Relaxed structures from a DFT study of OH on Se's site in free-standing monolayer 2H-WSe2

They can include metastable forms and reference structures, such as a clean host or a free molecule. Learned potentials proposed many of the starting structures, and made any amorphous part.

A slab (HOSe71W36, net moment 1 μB), relaxed in r2SCAN+rVV10:
109
Lattice="19.7951 0 0 -9.8975 17.143 0 0 0 19" pbc="T T F"
Se -0.015 1.896 7.614
Se 3.304 1.915 7.689
Se 6.596 1.908 7.744
Se 13.197 1.913 7.746
Se 16.485 1.917 7.695
Se -1.669 4.78 7.683
Se 1.661 4.76 7.69
Se 4.951 4.763 7.744
Se 14.838 4.77 7.739
Se -3.307 7.622 7.743
Se -0.002 7.624 7.728
Se 3.301 7.614 7.745
Se -1.651 10.479 7.743
Se 1.652 10.477 7.743
Se -6.601 13.326 7.743
Se -3.298 13.331 7.743
Se 0.001 13.334 7.746
Se 3.3 13.331 7.743
Se 6.605 13.329 7.746
Se 9.901 13.321 7.74
Se -8.244 16.166 7.684
Se -4.945 16.187 7.728
Se -1.648 16.192 7.743
Se 1.648 16.192 7.743
Se 4.948 16.19 7.727
Se 8.254 16.171 7.693
Se 9.896 1.909 7.752
Se 8.247 4.763 7.755
Se 11.543 4.765 7.756
Se 6.599 7.617 7.756
Se 9.895 7.618 7.762
Se 13.192 7.621 7.756
Se -4.951 10.475 7.751
Se 4.951 10.472 7.753
Se 8.249 10.471 7.756
Se 11.546 10.471 7.756
W 1.625 2.841 9.31
W -1.639 2.882 9.309
W -9.877 17.139 9.31
W 3.276 0.013 9.363
W 6.591 -0.002 9.401
W 9.896 0 9.411
W 13.204 -0.001 9.4
W 16.522 0.01 9.363
W 4.922 2.85 9.397
W 8.242 2.859 9.416
W 11.548 2.86 9.416
W 14.867 2.864 9.396
W -3.289 5.705 9.395
W -0.001 5.688 9.363
W 3.28 5.693 9.397
W 6.595 5.712 9.418
W 9.893 5.711 9.424
W 13.199 5.714 9.416
W -4.95 8.572 9.416
W -1.651 8.568 9.4
W 1.644 8.567 9.401
W 4.947 8.564 9.416
W 8.243 8.57 9.424
W 11.546 8.571 9.424
W -6.599 11.428 9.416
W -3.299 11.429 9.41
W 0.001 11.425 9.407
W 3.299 11.427 9.411
W 6.601 11.427 9.416
W 9.899 11.43 9.417
W -8.251 14.3 9.396
W -4.953 14.287 9.4
W -1.652 14.288 9.407
W 1.653 14.287 9.408
W 4.951 14.293 9.4
W 8.264 14.3 9.397
O -0.004 1.899 10.419
Se 3.227 1.902 11.032
Se 16.563 1.912 11.024
Se -1.621 4.719 11.037
Se 1.611 4.699 11.031
Se -0.002 7.588 11.047
Se -8.272 16.238 11.037
Se -4.976 16.204 11.047
Se 4.979 16.208 11.047
Se 8.287 16.242 11.028
Se 6.575 1.901 11.066
Se 9.896 1.903 11.077
Se 13.218 1.905 11.063
Se 4.929 4.75 11.066
Se 8.24 4.757 11.085
Se 11.551 4.759 11.083
Se 14.862 4.758 11.067
Se -3.291 7.606 11.066
Se 3.284 7.6 11.066
Se 6.59 7.614 11.085
Se 9.895 7.617 11.088
Se 13.201 7.617 11.084
Se -4.946 10.478 11.079
Se -1.648 10.47 11.07
Se 1.648 10.469 11.071
Se 4.946 10.475 11.078
Se 8.247 10.481 11.084
Se 11.548 10.48 11.084
Se -6.606 13.348 11.067
Se -3.304 13.338 11.07
Se 0.001 13.334 11.07
Se 3.306 13.338 11.07
Se 9.902 13.348 11.067
Se 6.609 13.351 11.064
Se -1.657 16.193 11.071
Se 1.657 16.193 11.07
H -0.003 1.898 11.386

A slab (HOSe71W36, net moment 1 μB), relaxed in rev-vdW-DF2:
109
Lattice="19.8263 0 0 -9.9132 17.1701 0 0 0 19" pbc="T T F"
Se -0.064 1.945 7.661
Se -4.898 16.182 7.839
Se 3.305 1.917 7.887
Se 6.607 1.904 7.926
Se 9.907 1.911 7.939
Se 13.202 1.917 7.924
Se 16.485 1.93 7.865
Se -1.69 4.79 7.865
Se 1.656 4.763 7.864
Se 4.955 4.767 7.924
Se 8.252 4.77 7.947
Se 11.55 4.777 7.943
Se 14.844 4.785 7.917
Se -3.32 7.64 7.924
Se -0.005 7.635 7.907
Se 3.303 7.623 7.931
Se 6.605 7.633 7.945
Se 13.203 7.641 7.943
Se -4.963 10.496 7.939
Se -1.652 10.492 7.93
Se 1.655 10.491 7.934
Se 4.959 10.492 7.942
Se 8.258 10.495 7.945
Se 11.561 10.5 7.947
Se -3.299 13.347 7.937
Se -6.606 13.358 7.926
Se 0.006 13.351 7.932
Se 3.308 13.353 7.934
Se 6.616 13.36 7.931
Se 9.914 13.357 7.924
Se -8.268 16.211 7.887
Se -1.643 16.215 7.937
Se 1.653 16.217 7.93
Se 4.95 16.219 7.907
Se 8.268 16.216 7.864
Se 9.904 7.637 7.95
H 1.643 0.956 9.436
W -0.061 0.151 9.499
W -1.614 2.84 9.482
W 1.491 2.839 9.499
W 9.921 0.002 9.616
W 13.224 0.008 9.601
W 16.542 0.022 9.554
W 4.944 2.859 9.595
W 8.248 2.854 9.62
W 11.562 2.865 9.619
W 14.871 2.873 9.588
W -0.009 5.695 9.554
W 3.278 5.693 9.594
W 6.594 5.721 9.621
W 9.902 5.727 9.629
W 13.21 5.728 9.618
W 16.513 5.717 9.588
W -1.656 8.575 9.601
W 1.645 8.571 9.604
W 4.948 8.579 9.622
W 8.254 8.589 9.631
W 11.556 8.592 9.629
W 14.865 8.586 9.619
W -3.302 11.439 9.616
W 0.001 11.442 9.613
W 3.307 11.445 9.617
W -6.608 11.462 9.62
W 6.61 11.457 9.622
W 9.907 11.461 9.621
W -8.265 14.32 9.595
W -4.953 14.338 9.603
W -1.644 14.304 9.613
W 1.657 14.31 9.613
W 4.966 14.322 9.604
W 8.274 14.347 9.594
W -6.478 17.095 9.563
W -3.328 17.152 9.603
O -0.087 1.958 10.548
Se 3.213 1.906 11.222
Se 16.59 1.928 11.227
Se -1.635 4.7 11.227
Se 1.596 4.685 11.246
Se -8.304 16.297 11.222
Se 8.306 16.307 11.246
Se 6.578 1.899 11.288
Se 9.909 1.907 11.3
Se 13.236 1.913 11.285
Se 4.925 4.75 11.286
Se 8.244 4.763 11.303
Se 11.561 4.77 11.304
Se 14.876 4.766 11.283
Se -3.3 7.613 11.285
Se -0.008 7.587 11.265
Se 3.283 7.599 11.285
Se 6.595 7.628 11.307
Se 9.905 7.636 11.312
Se 13.215 7.634 11.304
Se -4.958 10.497 11.3
Se -1.649 10.478 11.292
Se 1.651 10.478 11.291
Se 4.954 10.494 11.3
Se 8.257 10.507 11.307
Se 11.562 10.511 11.303
Se -6.616 13.386 11.288
Se -3.307 13.356 11.286
Se 0.006 13.351 11.295
Se 3.316 13.363 11.291
Se 6.626 13.389 11.285
Se 9.915 13.392 11.285
Se -4.937 16.205 11.339
Se -1.655 16.218 11.286
Se 1.667 16.221 11.292
Se 4.991 16.245 11.265

A slab (HOSe71W36, charge -1), relaxed in rev-vdW-DF2:
109
Lattice="19.8263 0 0 -9.9132 17.1701 0 0 0 19" pbc="T T F"
Se -0.001 1.908 7.324
Se 3.278 1.943 7.645
Se 16.549 1.941 7.646
Se -1.668 4.73 7.645
Se 1.67 4.729 7.645
Se 0.001 7.622 7.645
Se -8.303 16.222 7.645
Se -4.964 16.221 7.645
Se 4.965 16.221 7.646
Se 8.304 16.221 7.646
Se 6.604 1.914 7.665
Se 9.914 1.913 7.681
Se 13.224 1.913 7.666
Se 4.972 4.778 7.66
Se 8.264 4.771 7.686
Se 11.564 4.771 7.686
Se 14.856 4.777 7.661
Se -3.306 7.623 7.665
Se 3.307 7.624 7.665
Se 6.612 7.633 7.686
Se 9.914 7.631 7.691
Se 13.216 7.632 7.686
Se -4.96 10.49 7.68
Se -1.654 10.489 7.673
Se 1.655 10.489 7.673
Se 4.962 10.49 7.681
Se 8.262 10.49 7.686
Se 11.566 10.49 7.686
Se 9.914 13.338 7.661
Se -6.616 13.357 7.665
Se -3.309 13.355 7.672
Se 0.001 13.355 7.67
Se 3.31 13.355 7.673
Se 6.617 13.356 7.665
Se -1.654 16.22 7.673
Se 1.656 16.22 7.673
W 0.002 0.23 9.241
W -1.454 2.748 9.241
W 1.452 2.746 9.241
W 3.284 0.012 9.302
W 6.591 0.004 9.343
W 13.237 0.004 9.343
W 16.544 0.012 9.303
W 4.956 2.885 9.337
W 14.873 2.883 9.338
W 0.001 5.699 9.302
W 3.324 5.711 9.337
W 16.505 5.711 9.337
W -1.645 8.567 9.343
W 1.647 8.567 9.343
W 0.001 11.445 9.349
W -4.968 14.323 9.343
W -1.653 14.309 9.349
W 1.655 14.309 9.35
W 4.97 14.323 9.343
W 8.282 14.298 9.338
W 11.546 14.299 9.337
W 9.914 0.002 9.354
W 8.253 2.856 9.36
W 11.575 2.856 9.361
W 6.607 5.722 9.362
W 9.914 5.722 9.37
W 13.221 5.722 9.362
W -4.947 8.58 9.36
W 4.948 8.58 9.36
W 8.261 8.586 9.37
W 11.567 8.585 9.37
W -3.306 11.446 9.354
W 3.307 11.446 9.354
W -6.608 11.457 9.36
W 6.609 11.457 9.361
W 9.914 11.45 9.362
O -0.002 1.908 10.669
Se 3.199 1.924 10.965
Se 6.58 1.905 11.031
Se 9.914 1.905 11.038
Se 13.248 1.905 11.032
Se 16.629 1.923 10.966
Se -1.611 4.671 10.966
Se 1.614 4.669 10.964
Se 4.947 4.764 11.037
Se 8.256 4.764 11.045
Se 11.572 4.764 11.045
Se 14.881 4.763 11.037
Se -3.286 7.607 11.031
Se 0.001 7.583 11.011
Se 3.288 7.607 11.032
Se 6.602 7.629 11.045
Se 13.226 7.629 11.045
Se -4.954 10.494 11.038
Se -1.649 10.479 11.025
Se 1.65 10.479 11.025
Se 4.955 10.494 11.038
Se 8.259 10.5 11.045
Se 11.568 10.5 11.045
Se -6.62 13.382 11.031
Se -3.314 13.364 11.025
Se 0 13.355 11.03
Se 3.315 13.363 11.026
Se 6.622 13.381 11.032
Se 9.914 13.366 11.037
Se -4.998 16.24 11.01
Se -1.665 16.221 11.025
Se 1.666 16.221 11.026
Se 4.998 16.24 11.012
Se -8.327 16.301 10.965
Se 8.329 16.3 10.965
Se 9.914 7.631 11.051
H -0.003 1.906 11.676
